Relaxed structures: amorphous Zr54Hf23Mg23 oxide

A learned potential made each cell by melting and quenching, and DFT then relaxed it at 0 K.

A cell of the glass, with its volume free (Hf8Mg8O62Zr19), relaxed in r2SCAN+rVV10:
97
Lattice="10.5839 0 0 0 10.5839 0 0 0 10.5839" pbc="T T T"
O 5.707 0.933 0.071
O 8.363 6.33 0.211
Hf 1.306 8.887 0.153
O 0.059 5.141 0.284
O 5.712 8.912 0.258
O 7.923 3.616 0.56
Zr 2.051 5.366 0.712
O 5.914 6.297 0.702
Zr 1.439 1.439 0.774
Zr 4.208 10.338 0.855
O 9.938 1.428 1.043
Hf 7.297 7.868 0.973
Mg 6.411 2.526 1.159
O 2.002 3.315 1.182
O 1.725 7.306 1.335
O 3.864 5.103 1.6
O 2.151 10.28 1.639
Mg 9.173 4.736 1.679
O 10.374 9.01 1.849
Zr 9.046 0.041 2.199
O 7.535 9.35 2.419
O 3.693 1.473 2.571
Hf 5.58 5.512 2.633
O 7.363 1.56 2.687
O 5.398 3.314 2.654
O 4.943 10.012 2.819
Zr 3.342 3.55 2.905
O 7.113 7.025 2.936
O 1.721 5.433 2.993
O 9.894 3.463 3.092
Zr 0.687 7.582 3.087
O 7.502 4.623 3.316
O 9.871 6.172 3.377
O 4.696 7.336 3.359
Mg 2.953 10.293 3.514
Zr 5.433 1.44 3.895
Zr 6.098 8.691 3.901
O 1.775 2.885 4.022
O 9.348 0.599 4.07
O 2.277 8.368 4.143
Zr 8.443 2.645 4.158
O 4.327 5.076 4.233
Zr 0.612 4.498 4.393
Hf 8.173 6.053 4.544
O 1.539 0.385 4.723
O 10.274 8.644 4.762
O 4.139 2.717 5.014
O 6.785 0.067 5.062
Hf 3.538 6.816 5.071
O 4.1 0.215 5.218
O 6.616 2.716 5.173
O 7.765 8.076 5.241
O 9.281 4.535 5.454
O 1.737 5.883 5.602
Zr 8.729 9.872 5.605
Hf 2.488 1.911 5.734
O 5.132 8.232 5.745
Mg 5.347 4.249 5.935
O 6.72 5.772 5.915
Zr 1.266 9.365 5.855
O 8.858 1.973 6.275
O 1.05 3.338 6.318
O 4.067 5.712 6.725
O 2.74 8.275 6.735
Zr 6.949 1.621 6.994
Zr 4.172 9.711 6.95
O 10.285 9.996 7.09
O 2.335 0.324 7.189
Zr 6.689 7.395 7.177
Zr 9.836 3.597 7.342
Zr 2.39 5.017 7.529
O 7.652 9.852 7.453
O 3.134 3.091 7.748
O 5.956 3.233 7.693
O 5.228 0.702 7.949
O 0.365 5.278 7.926
O 8.539 7.311 7.999
Mg 0.729 0.774 8.21
O 5.418 8.744 8.311
O 8.524 4.527 8.64
Mg 9.325 9.054 8.591
O 5.956 6.269 8.668
O 10.51 2.42 8.801
O 7.701 1.395 8.939
Zr 4.506 2.361 9.041
Hf 9.785 6.164 9.29
Hf 6.65 10.191 9.341
O 2.828 5.798 9.427
O 0.18 7.923 9.405
Mg 4.556 7.358 9.737
Zr 6.815 4.892 9.839
O 0.744 0.046 9.943
Mg 9.018 2.361 10.085
O 3.171 1.265 10.232
O 3.249 8.91 10.215
O 5.341 3.602 10.328
O 8.219 9.3 10.266

A cell of the glass, with its volume free (Hf8Mg8O62Zr19), relaxed in r2SCAN+rVV10:
97
Lattice="10.7342 0 0 0 10.7342 0 0 0 10.7342" pbc="T T T"
O 2.404 4.378 0.348
Mg 4.899 0.021 0.516
Zr 0.663 3.241 0.487
O 10.349 5.035 0.688
O 4.018 6.981 0.817
O 1.236 7.53 0.893
Hf 8.068 1.333 1.066
O 7.363 5.4 1.059
O 9.945 2.063 1.317
Hf 3.665 2.99 1.38
O 3.507 9.562 1.531
O 9.294 7.905 1.561
O 1.802 2.013 1.719
Hf 9.098 5.834 1.976
O 6.243 8.982 2.107
O 0.896 10.074 2.11
O 4.421 1.232 2.331
O 8.886 10.64 2.302
Mg 2.68 0.288 2.531
Zr 4.502 8.021 2.517
O 7.253 2.174 2.701
O 5.012 3.715 2.683
Zr 0.707 8.178 2.672
Mg 6.652 4.741 2.843
Zr 8.057 8.948 2.935
Zr 10.711 0.982 2.966
O 2.587 4.202 3.059
O 8.562 4.512 3.37
O 10.717 6.202 3.403
O 5.37 6.297 3.398
O 2.499 7.865 3.616
O 10.486 2.932 3.742
O 7.93 6.967 3.687
Zr 5.461 1.992 3.97
O 1.651 0.729 4.186
Zr 0.966 4.423 4.233
O 9.973 8.707 4.197
Zr 4.212 4.768 4.383
Hf 8.462 2.749 4.5
O 4.8 8.588 4.579
O 9.523 0.851 4.696
O 6.315 3.962 4.807
O 7.439 9.223 4.984
O 4.424 0.496 5.113
O 6.933 1.267 5.153
O 3.977 2.918 5.183
O 2.501 5.544 5.209
Zr 9.505 6.735 5.16
Zr 6.301 7.276 5.165
Zr 3.124 7.661 5.593
Zr 2.646 1.46 5.762
O 10.618 5.282 5.922
Zr 9.265 10.043 5.943
O 1.48 3.231 5.986
O 4.777 6.201 5.957
Zr 5.96 10.455 6.19
O 8.577 3.476 6.251
O 7.78 6.404 6.321
O 2.469 9.242 6.542
Mg 6.976 4.444 6.748
O 9.847 8.069 6.696
O 1.707 6.904 6.979
O 5.75 8.51 7.003
Hf 1.742 4.879 7.215
O 0.078 10.399 7.236
O 7.867 10.56 7.297
O 2.854 1.418 7.709
Mg 9.618 3.86 7.845
Hf 0.93 8.551 7.814
O 5.549 0.786 7.894
Mg 8.783 6.98 8.168
O 9.351 1.945 8.289
O 6.267 3.178 8.321
O 3.368 4.31 8.332
O 8.222 5.118 8.589
Zr 4.254 2.364 8.722
O 0.443 4.776 8.682
Zr 7.431 1.321 8.759
Zr 0.018 0.686 9.035
Zr 5.832 8.106 8.95
O 5.545 6.135 9.215
O 10.359 7.654 9.215
O 2.474 7.006 9.358
O 7.695 8.145 9.399
O 1.422 9.723 9.476
O 1.036 2.213 9.65
O 4.507 9.249 9.876
Zr 6.929 4.522 9.983
Hf 3.752 5.546 10.066
Mg 0.604 6.23 10.125
O 9.246 0.021 10.175
O 7.889 2.795 10.386
Mg 9.245 8.772 10.434
O 3.913 1.61 10.503
O 6.678 0.512 10.553
Hf 2.677 8.607 10.618
O 4.952 3.969 10.666

A cell of the glass, with its volume free (Hf8Mg8O62Zr19), relaxed in r2SCAN+rVV10:
97
Lattice="10.5154 0 0 0 10.5154 0 0 0 10.5154" pbc="T T T"
Zr 3.093 7.552 0.077
Zr 5.803 5.746 0.209
Zr 9.122 7.556 0.332
O 10.184 9.411 0.271
O 2.106 9.728 0.461
O 4.562 9.129 0.717
Hf 3.754 0.543 0.766
O 4.579 2.468 0.796
Hf 8.167 3.197 0.82
Mg 3.295 4.125 0.86
O 0.596 6.815 0.894
O 7.716 9.212 0.929
O 9.505 1.326 1.286
O 3.917 6.026 1.29
O 9.476 4.577 1.427
O 1.479 4.34 1.657
O 2.15 1.478 1.757
O 6.514 4.397 1.832
Zr 0.717 10.456 1.93
O 6.019 6.993 2.063
Zr 6.065 9.083 2.117
O 7.347 2.125 2.347
O 8.92 7.006 2.265
O 4.871 0.584 2.494
Zr 5.437 2.744 2.751
Zr 0.264 5.953 2.752
Mg 7.423 5.87 2.918
O 3.713 3.87 3.014
O 9.727 9.673 3.017
Zr 8.664 0.938 3.241
Zr 1.88 2.94 3.239
O 2.316 6.674 3.363
Zr 4.365 6.473 3.492
O 1.849 9.749 3.509
O 4.75 8.613 3.616
O 7.281 9.997 3.554
O 0.211 1.525 3.707
Mg 3.718 10.502 4.063
O 0.59 4.285 4.154
O 8.388 4.893 4.292
O 0.035 7.309 4.268
O 7.156 7.398 4.436
Hf 8.884 8.542 4.504
O 2.69 1.716 4.663
O 5.666 2.519 4.712
O 5.583 5.276 4.7
Zr 1.913 8.025 4.924
O 8.38 1.949 5.002
Hf 9.555 3.558 5.223
O 3.875 7.403 5.392
O 5.044 0.103 5.508
Hf 1.106 0.624 5.461
Zr 5.757 8.686 5.615
Mg 6.757 1.064 5.747
O 10.285 9.648 5.709
Hf 7.405 5.909 5.912
O 2.627 9.819 5.906
O 7.6 9.641 5.96
Hf 5.07 3.758 6.181
O 0.25 2.269 6.381
O 8.949 7.296 6.355
O 1.6 7.004 6.647
O 9.122 4.782 6.778
O 3.895 5.301 6.929
O 6.268 7.175 6.972
O 6.663 4.383 7.139
Zr 3.989 0.419 7.285
Mg 8.953 9.252 7.309
O 5.886 1.797 7.405
O 3.626 2.748 7.403
Mg 3.736 7.298 7.425
Zr 10.447 6.408 7.475
O 4.844 9.131 7.553
O 1.829 0.65 7.88
O 0.853 4.458 7.934
Hf 2.88 4.422 8.326
Zr 0.506 2.295 8.393
O 10.281 8.25 8.436
Mg 8.266 4.498 8.54
O 9.937 0.55 8.727
Mg 6.228 8.143 8.741
O 2.531 8.335 8.804
O 7.716 9.408 8.801
Zr 1.041 9.607 9.102
Zr 5.526 2.524 9.297
O 4.309 0.802 9.354
O 9.579 5.93 9.366
O 4.688 7.025 9.456
O 9.539 3.223 9.583
O 4.463 4.308 9.653
O 2.201 5.787 9.726
O 1.832 3.06 9.767
O 6.98 4.115 9.903
Zr 8.447 0.098 10.142
O 7.287 6.906 10.078
O 7.135 1.623 10.207
Zr 0.484 4.735 10.372

A cell of the glass, with its volume free (Hf8Mg8O62Zr19), relaxed in r2SCAN+rVV10:
97
Lattice="10.6265 0 0 0 10.6265 0 0 0 10.6265" pbc="T T T"
Hf 2.062 6.626 0.023
Zr 1.419 0.993 0.128
O 5.689 8.619 0.231
O 6.541 3.361 0.264
O 8.184 7.105 0.26
O 9.054 4.76 0.653
O 5.862 6.004 0.701
O 0.234 7.081 0.735
Mg 9.282 2.863 0.847
O 6.262 0.857 0.913
O 8.668 9.846 0.929
O 0.622 2.704 1.024
O 4.008 3.445 1.236
O 3.461 7.241 1.355
O 0.794 10.053 1.429
Hf 5.656 2.555 1.894
Zr 7.771 5.638 1.947
Zr 9.967 8.499 1.921
O 2.551 1.284 1.978
O 1.942 5.372 1.962
Zr 5.263 7.93 2.006
O 8.082 2.183 2.316
Zr 2.088 3.347 2.302
Zr 7.633 0.206 2.542
O 6.428 4.148 2.938
O 8.859 7.077 2.858
O 6.29 9.399 3.135
Zr 1.997 10.32 3.14
Zr 2.432 6.95 3.185
O 3.591 8.856 3.175
O 6.331 6.75 3.258
O 0.947 8.333 3.437
O 8.887 4.456 3.513
O 9.033 9.591 3.516
O 5.829 1.488 3.637
O 3.786 3.63 3.971
O 1.125 3.462 4.073
Mg 7.65 8.029 4.229
Hf 7.657 3.008 4.264
Mg 5.444 5.268 4.306
Mg 4.791 9.945 4.337
O 0.626 0.257 4.457
O 3.305 0.642 4.521
O 1.212 6.012 4.617
O 3.725 6.257 4.614
O 8.097 1.113 4.654
Zr 10.107 4.915 5.051
Hf 4.581 2.108 5.19
Zr 2.517 4.517 5.365
Mg 0.599 7.715 5.422
Zr 9.467 10.507 5.441
O 6.082 3.576 5.55
O 9.467 6.668 5.696
O 5.03 8.784 5.824
Mg 1.569 1.246 5.891
O 7.816 9.105 5.947
O 8.634 3.792 6.098
O 5.965 6.15 6.085
O 5.234 0.813 6.54
O 3.023 2.614 6.47
O 0.776 4.215 6.541
O 10.272 1.401 6.618
O 2.239 7.903 6.628
O 10.435 9.074 6.575
Hf 4.159 7.144 6.659
O 3.161 5.301 7.136
Hf 6.991 4.809 7.152
Mg 8.885 7.831 7.229
Zr 6.238 9.706 7.23
O 2.28 0.022 7.334
O 7.923 0.505 8.03
Zr 9.233 2.436 7.994
Zr 1.277 9.047 8.107
O 7.328 3.12 8.235
Zr 3.599 1.278 8.266
O 8.213 6.122 8.268
O 5.049 8.083 8.273
Zr 1.63 4.277 8.389
O 7.536 8.723 8.627
O 5.748 5.45 8.692
O 5.362 0.109 8.905
O 10.165 3.953 8.924
O 0.885 6.072 9.03
O 10.017 8.226 8.974
O 1.961 2.389 9.092
O 4.834 2.741 9.052
O 0.27 0.005 9.296
Zr 8.981 9.988 9.523
Zr 6.607 1.655 9.575
Zr 6.556 7.17 9.609
O 2.52 8.244 9.554
Hf 9.631 6.031 9.805
Mg 4.223 9.298 9.772
O 2.996 5.01 9.89
O 3.111 0.271 10.015
O 8.774 1.629 9.998
Hf 4.889 4.427 10.225

A cell of the glass, with its volume free (Hf8Mg8O62Zr19), relaxed in r2SCAN+rVV10:
97
Lattice="10.5061 0 0 0 10.5061 0 0 0 10.5061" pbc="T T T"
O 6.986 3.061 0.136
O 3.421 0.95 0.207
O 8.837 5.67 0.226
O 8.987 0.589 0.445
O 2.639 8.936 0.44
O 10.065 2.806 0.507
O 0.063 8.466 0.495
Zr 6.925 5.057 0.588
O 5.672 6.698 0.58
Zr 3.393 4.721 0.792
O 5.822 10.119 1.029
O 1.219 5.666 1.127
Zr 4.568 8.489 1.087
Mg 7.744 9.667 1.088
O 1.214 0.883 1.588
O 2.596 3.182 1.718
O 5.198 4.362 1.815
Mg 1.022 9.443 1.925
O 5.118 1.753 2.098
O 3.561 6.408 2.122
Hf 9.721 1.509 2.186
Hf 3.024 1.342 2.374
O 3.658 9.858 2.613
O 8.056 2.574 2.695
O 7.271 5.192 2.741
O 5.844 8.172 2.803
O 7.732 10.322 3.032
Zr 5.364 6.155 3.113
O 1.557 8.058 3.131
O 10.21 10.306 3.146
Zr 1.207 6.181 3.246
Zr 5.729 10.384 3.215
O 0.136 3.051 3.254
Hf 6.188 3.122 3.3
Mg 8.974 4.193 3.612
O 9.852 5.987 3.852
Mg 3.043 8.652 4.274
O 2.706 1.566 4.37
O 2.231 4.819 4.425
O 5.669 1.509 4.523
O 5.087 4.494 4.496
O 4.33 7.104 4.614
Hf 9.031 10.013 4.725
Zr 1.291 3.012 4.905
O 4.684 9.645 4.905
O 7.54 3.506 5.03
Mg 8.483 6.597 5.189
O 7.851 8.458 5.168
O 10.317 1.359 5.447
O 1.857 7.206 5.591
O 10.086 3.873 5.78
O 6.636 6.136 5.752
Hf 3.333 5.884 5.947
Zr 5.826 8.139 5.908
O 0.183 9.384 5.85
O 7.939 0.552 6.048
Zr 4.409 0.861 6.191
Zr 8.722 2.461 6.397
Hf 6.115 4.238 6.373
O 4.511 2.899 6.49
O 9.464 6.48 6.891
O 2.732 10.273 6.906
O 1.809 2.321 6.957
Zr 0.527 7.795 7.021
O 5.761 10.048 7.039
Zr 0.831 0.558 7.069
O 4.275 7.479 7.086
O 2.057 4.882 7.163
Mg 0.088 4.862 7.34
O 7.265 3.101 7.644
O 4.594 5.087 7.55
O 6.895 7.92 7.778
Zr 7.545 9.945 7.964
O 9.323 1.022 8.087
Hf 3.283 3.465 8.1
O 9.533 8.857 8.1
O 4.18 1.297 8.418
O 1.791 8.396 8.49
O 9.643 3.721 8.624
Zr 5.123 6.819 8.836
O 6.886 5.71 9.047
O 0.229 6.268 8.987
Zr 8.532 7.046 8.954
Zr 3.123 10.042 9.051
O 1.185 0.457 9.154
O 6.88 0.838 9.264
O 4.708 8.761 9.5
Zr 8.514 2.219 9.584
O 1.862 3.73 9.679
O 4.471 3.563 9.849
O 3.329 6.257 9.8
Mg 10.049 9.869 9.768
O 7.951 8.68 9.949
Zr 5.308 1.669 10.324
Hf 0.04 4.592 10.281
Zr 1.552 7.372 10.266
Mg 1.562 1.934 10.495

A cell of the glass, with its volume free (Hf9Mg8O64Zr19), relaxed in r2SCAN+rVV10:
100
Lattice="10.7335 0 0 0 10.7335 0 0 0 10.7335" pbc="T T T"
O 0.075 2.527 0.09
O 0.08 6.031 0.223
O 9.499 8.206 0.169
Zr 3.15 4.75 0.45
O 3.336 2.748 0.609
O 6.986 5.428 0.61
O 7.136 2.432 0.68
Hf 2.968 9.342 0.715
Zr 5.587 6.949 0.839
Mg 8.175 9.522 0.814
O 3.623 7.447 0.938
O 1.937 0.55 0.962
O 9.09 4.192 0.958
Hf 8.926 6.431 1.177
Zr 9.168 2.111 1.337
Mg 6.21 0.624 1.508
O 7.219 7.86 1.501
O 4.377 10.448 1.764
O 4.814 5.005 1.918
O 1.494 8.832 1.973
O 2.134 5.277 2.085
Zr 6.715 3.992 2.202
O 8.055 0.181 2.279
Zr 3.381 1.495 2.253
Mg 0.806 10.563 2.526
O 5.338 2.081 2.64
O 10.093 6.748 2.828
Hf 1.392 7.058 2.764
O 10.446 1.532 2.853
O 7.812 5.495 2.988
O 7.866 2.653 3.345
O 2.565 3.105 3.34
O 2.206 0.6 3.704
Zr 3.57 4.836 3.758
O 3.292 6.788 3.78
O 10.423 9.766 3.855
Hf 8.981 0.382 4.151
O 5.59 4.202 4.237
Hf 0.744 2.691 4.319
O 10.575 4.393 4.318
Hf 6.239 2.056 4.543
Zr 9.116 5.739 4.534
O 1.181 7.635 4.663
O 7.007 0.302 4.922
O 3.925 9.025 5.252
Hf 3.149 0.079 5.425
O 4.457 1.623 5.376
O 9.892 1.787 5.461
O 2.383 5.081 5.515
O 7.199 6.766 5.456
Mg 5.736 8.157 5.586
Zr 10.693 8.874 5.746
O 8.994 9.851 5.8
Zr 2.757 7.109 5.92
O 1.738 2.488 6.023
Hf 6.269 4.921 6.034
O 9.669 7.103 5.978
O 4.776 6.522 6.133
O 8.385 4.715 6.202
O 1.342 10.434 6.334
O 6.728 2.825 6.357
Mg 7.564 10.523 6.792
Mg 8.886 2.916 6.958
Mg 0.411 1.358 7.059
O 4.583 4.169 7.072
O 1.34 8.102 7.242
O 6.731 8.711 7.304
O 3.737 0.185 7.391
Zr 1.904 4.15 7.449
Zr 8.218 7.146 7.4
Zr 4.763 2.196 7.5
O 6.573 5.77 7.943
O 2.756 6.007 7.896
O 3.92 8.354 7.898
O 6.191 0.593 7.958
O 8.807 0.88 7.958
O 0.148 3.098 8.002
O 9.55 8.58 8.219
Hf 2.272 9.661 8.203
O 0.273 5.629 8.273
Zr 4.605 6.47 8.287
O 2.957 2.538 8.412
O 0.946 0.421 8.844
Zr 5.375 9.641 8.819
O 8.482 3.307 9.028
O 5.917 2.854 9.117
Mg 9.868 10.386 9.142
O 8.674 6.004 9.321
Zr 7.447 1.416 9.433
Zr 0.094 7.363 9.387
Zr 6.999 4.571 9.536
Zr 10.295 4.324 9.734
O 5.689 7.783 9.738
O 1.767 4.174 9.832
O 3.663 10.254 9.77
O 1.605 8.65 9.895
Zr 1.806 1.939 10.046
O 4.766 5.341 10.02
O 6.555 10.437 10.414
O 9.031 0.576 10.643
